Relaxed surfaces of SnGeSi2 (I-42d)

Miller indices refer to the conventional cell with roughly a = 5.8 Å, c = 11.5 Å. A slab's termination, or an adsorbate's site, needn't be the most stable one. Unless it was free, the lattice is the bulk crystal's, which may come from another functional.

A (100) slab (8 Ge, 16 Si and 8 Sn atoms), relaxed in r2SCAN:
32
Lattice="5.7882 0 0 0 11.5088 0 0 0 25.8563" pbc="T T F"
Si 4.589 7.797 7.461
Si 0.328 9.541 7.968
Sn 3.174 2.533 8.152
Sn 5.351 0.429 8.576
Ge 2.602 8.711 8.645
Ge 5.412 6.148 8.958
Si 4.444 4.146 9.919
Si 1.557 1.434 10.028
Si 1.501 7.095 10.023
Si 4.107 10.042 10.026
Ge 0.105 2.838 11.396
Sn 2.969 5.619 11.523
Sn 5.705 8.586 11.524
Ge 2.844 11.502 11.489
Si 4.382 1.403 12.697
Si 1.302 4.255 12.937
Si 1.592 10.009 12.919
Si 4.3 7.157 13.16
Sn 2.977 2.832 14.332
Sn 5.713 11.373 14.334
Ge 0.05 5.748 14.367
Ge 2.789 8.593 14.461
Si 1.394 1.341 15.833
Si 4.576 4.288 15.83
Si 1.337 7.188 15.829
Si 4.239 9.901 15.937
Ge 3.27 0.393 16.898
Ge 0.292 2.957 17.211
Sn 3.331 6.184 17.28
Sn 5.508 8.288 17.704
Si 2.566 3.786 17.888
Si 4.093 2.043 18.395

A (101) slab (12 Ge, 24 Si and 12 Sn atoms), relaxed in r2SCAN:
48
Lattice="5.7882 0 0 0 12.8823 0 0 0 29.793" pbc="T T F"
Si 5.039 11.721 7.465
Sn 2.177 2.643 7.568
Sn 5.716 9.303 8.297
Si 1.061 0.265 8.535
Ge 0.16 4.548 8.758
Si 5.106 6.805 9.119
Ge 3.068 11.746 9.06
Si 4.178 3.013 9.523
Si 2.044 9.634 9.651
Ge 5.626 1.228 10.423
Ge 3.067 7.539 10.382
Si 1.183 5.969 10.693
Si 4.28 12.264 11.033
Sn 2.762 3.877 11.554
Sn 0.059 10.227 11.55
Si 1.195 1.95 12.277
Si 4.216 8.323 12.367
Sn 2.798 0.008 13.02
Sn 5.765 6.363 12.987
Si 4.218 4.396 13.702
Si 1.383 10.841 13.718
Ge 5.715 2.552 14.232
Ge 2.846 9.005 14.258
Si 4.463 0.616 14.91
Si 1.569 7.035 14.883
Ge 5.74 11.528 15.535
Ge 2.821 5.099 15.561
Si 1.324 3.255 16.091
Si 4.277 9.692 16.075
Sn 2.871 1.288 16.806
Sn 5.692 7.643 16.773
Si 1.322 12.21 17.426
Si 4.089 5.701 17.516
Sn 5.656 3.773 18.239
Sn 2.953 10.306 18.243
Si 1.386 8.269 18.76
Si 4.077 1.682 19.1
Ge 0.173 0.111 19.411
Ge 2.732 6.423 19.37
Si 4.938 10.899 20.142
Si 1.283 4.638 20.27
Si 2.212 0.846 20.674
Ge 0.174 8.787 20.733
Ge 3.054 3.103 21.035
Si 3.955 7.386 21.258
Sn 2.822 11.23 21.496
Sn 5.071 5.008 22.225
Si 2.145 8.812 22.328
